Relaxed structures from a DFT study of CH2CCHCCH2 adsorbed on Al/Ni-terminated NiAl(110)

They can include metastable forms and reference structures, such as a clean host or a free molecule. Learned potentials proposed many of the starting structures, and made any amorphous part.

A slab (Al32C5H5Ni32), relaxed in rev-vdW-DF2 with the first 32 atoms held:
74
Lattice="9.9787 0 0 -3.3262 9.408 0 0 0 22.5" pbc="T T F"
Ni 0 0 6
Al 2.495 0 6
Ni 4.989 0 6
Al 7.484 0 6
Al -0.832 2.352 6
Ni 1.663 2.352 6
Al 4.158 2.352 6
Ni 6.652 2.352 6
Ni -1.663 4.704 6
Al 0.832 4.704 6
Ni 3.326 4.704 6
Al 5.821 4.704 6
Al -2.495 7.056 6
Ni 0 7.056 6
Al 2.495 7.056 6
Ni 4.989 7.056 6
Al 0.832 1.176 8.037
Ni 3.326 1.176 8.037
Al 5.821 1.176 8.037
Ni 8.316 1.176 8.037
Ni 0 3.528 8.037
Al 2.495 3.528 8.037
Ni 4.989 3.528 8.037
Al 7.484 3.528 8.037
Al -0.832 5.88 8.037
Ni 1.663 5.88 8.037
Al 4.158 5.88 8.037
Ni 6.653 5.88 8.037
Ni -1.663 8.232 8.037
Al 0.832 8.232 8.037
Ni 3.326 8.232 8.037
Al 5.821 8.232 8.037
Ni 4.963 0.019 10.038
Al 9.126 2.361 10.027
Al 0.816 4.721 10.027
Ni 8.291 4.721 10.034
Ni 5.005 7.045 10.015
Al 2.508 7.054 10.016
Al 4.164 9.397 10.016
Ni 0.033 0.036 10.099
Al 2.48 0.007 10.079
Ni 1.655 2.358 10.113
Al 4.146 2.364 10.079
Ni 6.63 2.359 10.053
Ni 3.303 4.661 10.099
Al 5.801 4.685 10.073
Al -2.484 7.081 10.073
Ni -0.013 7.075 10.053
Ni 8.3 1.156 11.943
Ni -0.076 3.581 11.924
Ni 1.677 5.902 11.943
Ni 3.505 1.049 12.009
Ni 6.65 5.882 11.96
Ni 3.375 8.197 11.959
Al 5.917 1.1 12.101
Ni 5.059 3.463 12.122
Al 4.169 5.885 12.099
Ni -1.579 8.187 12.122
Al 0.935 8.166 12.101
Al 5.82 8.22 12.099
Al 0.7 1.299 12.238
Al 7.487 3.522 12.163
Al 2.335 3.611 12.239
Al -0.825 5.879 12.163
C 1.947 0.601 13.634
C 3.408 2.669 13.635
C 3.149 1.301 14.005
C 4.574 3.364 14.122
C -1.645 8.678 14.121
H 4.442 4.398 14.455
H -2.664 8.457 14.456
H 3.793 0.846 14.777
H 5.277 2.814 14.767
H -0.892 8.198 14.765

A slab (Al32C5H5Ni32), relaxed in rev-vdW-DF2 with the first 32 atoms held:
74
Lattice="9.9787 0 0 -3.3262 9.408 0 0 0 22.5" pbc="T T F"
Ni 0 0 6
Al 2.495 0 6
Ni 4.989 0 6
Al 7.484 0 6
Al -0.832 2.352 6
Ni 1.663 2.352 6
Al 4.158 2.352 6
Ni 6.652 2.352 6
Ni -1.663 4.704 6
Al 0.832 4.704 6
Ni 3.326 4.704 6
Al 5.821 4.704 6
Al -2.495 7.056 6
Ni 0 7.056 6
Al 2.495 7.056 6
Ni 4.989 7.056 6
Al 0.832 1.176 8.037
Ni 3.326 1.176 8.037
Al 5.821 1.176 8.037
Ni 8.316 1.176 8.037
Ni 0 3.528 8.037
Al 2.495 3.528 8.037
Ni 4.989 3.528 8.037
Al 7.484 3.528 8.037
Al -0.832 5.88 8.037
Ni 1.663 5.88 8.037
Al 4.158 5.88 8.037
Ni 6.653 5.88 8.037
Ni -1.663 8.232 8.037
Al 0.832 8.232 8.037
Ni 3.326 8.232 8.037
Al 5.821 8.232 8.037
Al 2.478 0.002 10.029
Ni 1.657 2.364 10.027
Al 0.834 4.72 10.021
Ni 3.341 4.685 10.041
Al 2.462 7.044 10.009
Ni -0.015 7.07 10.029
Ni 4.979 7.057 10.025
Ni 4.993 0.008 10.074
Al 7.477 0.024 10.076
Ni 9.957 0.013 10.058
Ni 6.644 2.345 10.101
Al 9.143 2.344 10.087
Al 4.159 2.356 10.085
Al 5.828 4.714 10.054
Ni 8.298 4.734 10.077
Al 7.467 7.06 10.074
Ni 0.075 3.617 11.949
Ni 3.25 8.161 11.899
Ni 3.242 1.134 11.967
Ni 4.939 3.669 12.028
Ni 1.631 5.888 11.973
Ni -1.657 8.271 11.972
Ni 8.346 1.098 12.129
Al 7.598 3.509 12.061
Al 4.072 5.931 12.085
Ni 6.615 5.89 12.121
Al 5.824 8.211 12.096
Al 0.819 1.208 12.153
Al 5.678 1.188 12.235
Al 2.501 3.531 12.179
Al -0.828 5.921 12.158
Al 0.804 8.229 12.192
C 6.044 4.05 13.598
C 6.989 1.701 13.678
C 6.989 3.095 14.087
C 6.108 5.419 14.074
C 7.963 0.793 14.173
H 4.342 9.159 14.332
H 5.153 5.875 14.372
H 6.902 5.679 14.792
H 8.742 1.149 14.859
H 7.642 3.389 14.926
